Relaxed structures from a DFT study of CH3CH(CH3)NCCH3 adsorbed on Al/Ni-terminated NiAl(110)

They can include metastable forms and reference structures, such as a clean host or a free molecule. Learned potentials proposed many of the starting structures, and made any amorphous part.

A slab (Al32C5H10NNi32), relaxed in rev-vdW-DF2 with the first 32 atoms held:
80
Lattice="9.9787 0 0 -3.3262 9.408 0 0 0 25" pbc="T T F"
Ni 0 0 6
Al 2.495 0 6
Ni 4.989 0 6
Al 7.484 0 6
Al -0.832 2.352 6
Ni 1.663 2.352 6
Al 4.158 2.352 6
Ni 6.652 2.352 6
Ni -1.663 4.704 6
Al 0.832 4.704 6
Ni 3.326 4.704 6
Al 5.821 4.704 6
Al -2.495 7.056 6
Ni 0 7.056 6
Al 2.495 7.056 6
Ni 4.989 7.056 6
Al 0.832 1.176 8.037
Ni 3.326 1.176 8.037
Al 5.821 1.176 8.037
Ni 8.316 1.176 8.037
Ni 0 3.528 8.037
Al 2.495 3.528 8.037
Ni 4.989 3.528 8.037
Al 7.484 3.528 8.037
Al -0.832 5.88 8.037
Ni 1.663 5.88 8.037
Al 4.158 5.88 8.037
Ni 6.653 5.88 8.037
Ni -1.663 8.232 8.037
Al 0.832 8.232 8.037
Ni 3.326 8.232 8.037
Al 5.821 8.232 8.037
Al 4.163 2.358 10.039
Ni -1.659 4.711 10.024
Al 0.844 4.722 10.033
Ni 3.336 4.704 10.022
Ni 4.972 7.044 10.017
Ni -0.01 7.055 10.027
Al 2.485 7.051 10.046
Al 7.471 7.055 10.039
Ni 1.66 9.397 10.012
Ni 0.009 0.03 10.109
Al 2.495 0 10.053
Ni 1.643 2.349 10.076
Ni 6.682 2.334 10.069
Al 9.145 2.346 10.095
Al 5.826 4.699 10.053
Al 4.162 9.406 10.072
Ni 0.04 3.62 11.938
Ni -1.683 8.214 11.949
Ni 3.34 1.192 11.957
Ni 4.988 3.533 11.978
Ni 1.659 5.896 11.984
Ni 6.642 5.888 11.983
Ni 3.28 8.195 11.97
Al 5.776 1.165 12.111
Ni 8.241 1.212 12.117
Al 2.513 3.555 12.135
Al 7.475 3.568 12.138
Al 5.783 8.208 12.096
Al -0.842 5.899 12.17
Al 4.151 5.877 12.17
Al 0.806 8.24 12.159
Al 0.896 1.177 12.29
C 8.867 1.149 13.927
N 0.19 1.169 14.116
H 6.89 0.943 14.783
H 2.824 1.647 14.754
H -1.421 8.641 14.93
C 7.927 1.079 15.106
H 1.806 3.009 15.296
C 0.843 1.057 15.44
C 2.072 1.96 15.497
H 7.987 2.017 15.689
H 6.969 8.353 15.674
C -2.121 9.001 15.701
H 8.191 0.248 15.783
H 0.127 1.396 16.205
H 2.533 1.902 16.495
H -1.641 8.897 16.686

A slab (Al32C5H10NNi32), relaxed in rev-vdW-DF2 with the first 32 atoms held:
80
Lattice="9.9787 0 0 -3.3262 9.408 0 0 0 25" pbc="T T F"
Ni 0 0 6
Al 2.495 0 6
Ni 4.989 0 6
Al 7.484 0 6
Al -0.832 2.352 6
Ni 1.663 2.352 6
Al 4.158 2.352 6
Ni 6.652 2.352 6
Ni -1.663 4.704 6
Al 0.832 4.704 6
Ni 3.326 4.704 6
Al 5.821 4.704 6
Al -2.495 7.056 6
Ni 0 7.056 6
Al 2.495 7.056 6
Ni 4.989 7.056 6
Al 0.832 1.176 8.037
Ni 3.326 1.176 8.037
Al 5.821 1.176 8.037
Ni 8.316 1.176 8.037
Ni 0 3.528 8.037
Al 2.495 3.528 8.037
Ni 4.989 3.528 8.037
Al 7.484 3.528 8.037
Al -0.832 5.88 8.037
Ni 1.663 5.88 8.037
Al 4.158 5.88 8.037
Ni 6.653 5.88 8.037
Ni -1.663 8.232 8.037
Al 0.832 8.232 8.037
Ni 3.326 8.232 8.037
Al 5.821 8.232 8.037
Al 7.489 0.006 10.039
Ni 1.668 2.359 10.024
Al 4.17 2.37 10.033
Ni 6.662 2.352 10.023
Al 0.819 4.703 10.039
Ni 3.316 4.703 10.027
Al 5.811 4.699 10.046
Ni 8.299 4.691 10.017
Ni 4.986 7.045 10.012
Al -0.826 2.347 10.053
Al -2.49 7.054 10.072
Ni 0.01 7.086 10.109
Al 2.495 7.056 10.053
Ni -3.297 9.389 10.069
Al -0.834 9.401 10.095
Ni 1.644 9.405 10.076
Ni 3.367 1.268 11.937
Ni 1.643 5.863 11.949
Ni 8.314 1.181 11.978
Ni -0.011 3.535 11.983
Ni 4.985 3.544 11.984
Ni 6.606 5.843 11.97
Ni 3.34 8.248 11.957
Al 0.824 1.215 12.139
Al 5.839 1.203 12.135
Al -0.869 5.856 12.096
Al 5.776 8.221 12.112
Ni -1.738 8.266 12.117
Al 2.484 3.547 12.17
Al 7.477 3.525 12.17
Al 4.133 5.888 12.158
Al 0.896 8.234 12.289
C -1.111 8.198 13.928
N 0.19 8.226 14.116
H 6.891 7.986 14.782
H 2.816 8.751 14.756
H 1.943 6.319 14.91
C -2.05 8.116 15.106
H 5.096 0.682 15.302
C 0.847 8.118 15.437
C 2.057 9.046 15.499
H 0.366 5.994 15.663
C 1.241 6.66 15.688
H -1.988 9.047 15.699
H -1.789 7.277 15.773
H 0.125 8.436 16.206
H 2.518 8.994 16.497
H 1.73 6.561 16.669

A slab (Al32C5H10NNi32), relaxed in rev-vdW-DF2 with the first 32 atoms held:
80
Lattice="9.9787 0 0 -3.3262 9.408 0 0 0 25" pbc="T T F"
Ni 0 0 6
Al 2.495 0 6
Ni 4.989 0 6
Al 7.484 0 6
Al -0.832 2.352 6
Ni 1.663 2.352 6
Al 4.158 2.352 6
Ni 6.652 2.352 6
Ni -1.663 4.704 6
Al 0.832 4.704 6
Ni 3.326 4.704 6
Al 5.821 4.704 6
Al -2.495 7.056 6
Ni 0 7.056 6
Al 2.495 7.056 6
Ni 4.989 7.056 6
Al 0.832 1.176 8.037
Ni 3.326 1.176 8.037
Al 5.821 1.176 8.037
Ni 8.316 1.176 8.037
Ni 0 3.528 8.037
Al 2.495 3.528 8.037
Ni 4.989 3.528 8.037
Al 7.484 3.528 8.037
Al -0.832 5.88 8.037
Ni 1.663 5.88 8.037
Al 4.158 5.88 8.037
Ni 6.653 5.88 8.037
Ni -1.663 8.232 8.037
Al 0.832 8.232 8.037
Ni 3.326 8.232 8.037
Al 5.821 8.232 8.037
Ni 4.986 0.01 10.025
Ni 6.635 2.338 10.037
Al 9.123 2.35 10.049
Al 0.833 4.712 10.026
Ni 3.335 4.715 10.009
Ni 8.304 4.697 10.018
Ni -0.004 7.078 10.031
Al 2.514 7.059 10.041
Ni 4.997 7.056 10.027
Al 4.162 9.403 10.042
Ni 0.033 0.006 10.09
Al 2.5 0.02 10.079
Ni 1.644 2.321 10.095
Al 4.137 2.333 10.11
Al 5.818 4.698 10.058
Al 7.483 7.053 10.062
Ni -0.014 3.568 11.931
Ni 8.272 1.154 11.977
Ni 4.999 3.547 11.997
Ni 1.669 5.888 11.953
Ni 6.646 5.859 11.986
Ni -1.569 8.197 12.04
Ni 3.354 8.241 11.981
Al 2.511 3.581 12.062
Al -0.834 5.859 12.12
Al 0.912 8.207 12.065
Al 5.837 8.213 12.137
Ni 3.315 1.139 12.188
Al 5.809 1.181 12.18
Al 0.709 1.258 12.221
Al 7.485 3.52 12.165
Al 4.162 5.887 12.164
C -0.957 9.115 13.635
N 1.768 0.915 13.825
H 0.257 7.542 14.521
H 0.822 3.435 14.583
H 2.596 3.4 14.816
C -0.274 8.458 14.821
H 9.421 1.331 15.168
C 1.61 1.493 15.191
C 1.636 3.013 15.195
H 0.453 9.122 15.318
H -1.032 8.156 15.566
C 0.291 0.964 15.768
H 2.446 1.139 15.812
H -3.071 9.273 15.764
H 1.51 3.378 16.226
H 0.163 1.314 16.803

A slab (Al32C5H10NNi32), relaxed in rev-vdW-DF2 with the first 32 atoms held:
80
Lattice="9.9787 0 0 -3.3262 9.408 0 0 0 25" pbc="T T F"
Ni 0 0 6
Al 2.495 0 6
Ni 4.989 0 6
Al 7.484 0 6
Al -0.832 2.352 6
Ni 1.663 2.352 6
Al 4.158 2.352 6
Ni 6.652 2.352 6
Ni -1.663 4.704 6
Al 0.832 4.704 6
Ni 3.326 4.704 6
Al 5.821 4.704 6
Al -2.495 7.056 6
Ni 0 7.056 6
Al 2.495 7.056 6
Ni 4.989 7.056 6
Al 0.832 1.176 8.037
Ni 3.326 1.176 8.037
Al 5.821 1.176 8.037
Ni 8.316 1.176 8.037
Ni 0 3.528 8.037
Al 2.495 3.528 8.037
Ni 4.989 3.528 8.037
Al 7.484 3.528 8.037
Al -0.832 5.88 8.037
Ni 1.663 5.88 8.037
Al 4.158 5.88 8.037
Ni 6.653 5.88 8.037
Ni -1.663 8.232 8.037
Al 0.832 8.232 8.037
Ni 3.326 8.232 8.037
Al 5.821 8.232 8.037
Ni 0.011 -0.001 10.024
Ni 4.993 0.008 10.022
Al 7.497 0.018 10.032
Ni 1.647 2.341 10.02
Al 9.138 2.347 10.046
Al 4.144 2.35 10.038
Ni 6.64 2.351 10.026
Ni 8.311 4.695 10.013
Al -2.489 7.063 10.038
Al 0.836 4.7 10.071
Ni 3.335 4.733 10.108
Al 5.821 4.705 10.055
Ni 0.03 7.036 10.069
Al 2.493 7.05 10.094
Ni 4.969 7.053 10.077
Al -0.826 9.403 10.054
Ni 4.966 3.506 11.947
Ni 3.367 8.326 11.935
Ni 3.317 1.185 11.984
Ni 8.313 1.19 11.983
Ni -0.043 3.49 11.972
Ni 6.673 5.9 11.959
Ni -1.662 8.233 11.98
Al 2.46 3.507 12.106
Al 7.46 3.532 12.149
Al -0.872 5.865 12.112
Ni 1.594 5.91 12.114
Al 0.825 8.272 12.132
Al 5.843 8.256 12.138
Al 0.826 1.171 12.169
Al 5.811 1.195 12.172
Al 4.228 5.879 12.29
C 2.22 5.903 13.925
N 3.521 5.928 14.116
H 6.179 5.557 14.748
H 0.233 5.932 14.787
C 1.28 5.877 15.106
H 5.176 7.891 15.1
H 5.234 4.113 15.178
C 4.166 5.996 15.446
C 5.439 5.157 15.46
H 1.408 4.936 15.67
H 1.481 6.712 15.797
C 4.449 7.458 15.804
H 3.537 8.071 15.759
H 3.465 5.577 16.187
H 5.885 5.171 16.466
H 4.87 7.526 16.818

A slab (Al32C5H10NNi32), relaxed in rev-vdW-DF2 with the first 32 atoms held:
80
Lattice="9.9787 0 0 -3.3262 9.408 0 0 0 25" pbc="T T F"
Ni 0 0 6
Al 2.495 0 6
Ni 4.989 0 6
Al 7.484 0 6
Al -0.832 2.352 6
Ni 1.663 2.352 6
Al 4.158 2.352 6
Ni 6.652 2.352 6
Ni -1.663 4.704 6
Al 0.832 4.704 6
Ni 3.326 4.704 6
Al 5.821 4.704 6
Al -2.495 7.056 6
Ni 0 7.056 6
Al 2.495 7.056 6
Ni 4.989 7.056 6
Al 0.832 1.176 8.037
Ni 3.326 1.176 8.037
Al 5.821 1.176 8.037
Ni 8.316 1.176 8.037
Ni 0 3.528 8.037
Al 2.495 3.528 8.037
Ni 4.989 3.528 8.037
Al 7.484 3.528 8.037
Al -0.832 5.88 8.037
Ni 1.663 5.88 8.037
Al 4.158 5.88 8.037
Ni 6.653 5.88 8.037
Ni -1.663 8.232 8.037
Al 0.832 8.232 8.037
Ni 3.326 8.232 8.037
Al 5.821 8.232 8.037
Ni 9.973 0 10.027
Ni 1.651 2.334 10.008
Al 4.151 2.343 10.028
Ni 6.656 2.364 10.022
Ni -1.656 4.715 10.033
Al 5.839 4.708 10.047
Ni 0.02 7.04 10.046
Al -2.493 7.063 10.043
Al -0.846 9.401 10.045
Ni 1.669 9.392 10.036
Al 7.484 0.009 10.063
Al -0.833 2.358 10.054
Al 0.846 4.714 10.102
Ni 3.338 4.728 10.078
Al 2.497 7.045 10.083
Ni 4.963 7.06 10.08
Ni 4.99 3.493 11.932
Ni 3.317 1.166 11.964
Ni 8.321 1.21 11.985
Ni -0.021 3.502 11.995
Ni 6.688 5.91 11.975
Ni -1.691 8.229 11.986
Al 5.817 1.211 12.13
Al 2.474 3.466 12.062
Al 0.759 8.262 12.083
Ni 3.241 8.302 12.058
Al 5.799 8.257 12.145
Al 0.823 1.17 12.169
Al 7.473 3.543 12.169
Al 4.269 5.816 12.162
Al -0.837 5.874 12.172
Ni 1.636 5.899 12.158
C 2.601 7.338 13.62
N 3.104 6.07 13.693
H 3.557 4.232 14.45
H 1.513 8.939 14.602
C 1.976 7.972 14.847
H 1.075 4.75 14.94
C 3.211 5.187 14.896
H 5.265 5.826 15.236
H 1.218 7.339 15.328
C 1.912 4.882 15.642
H 2.772 8.18 15.582
C 4.338 5.673 15.809
H 2.039 3.937 16.192
H 4.079 6.612 16.318
H 1.649 5.656 16.376
H 4.533 4.914 16.581
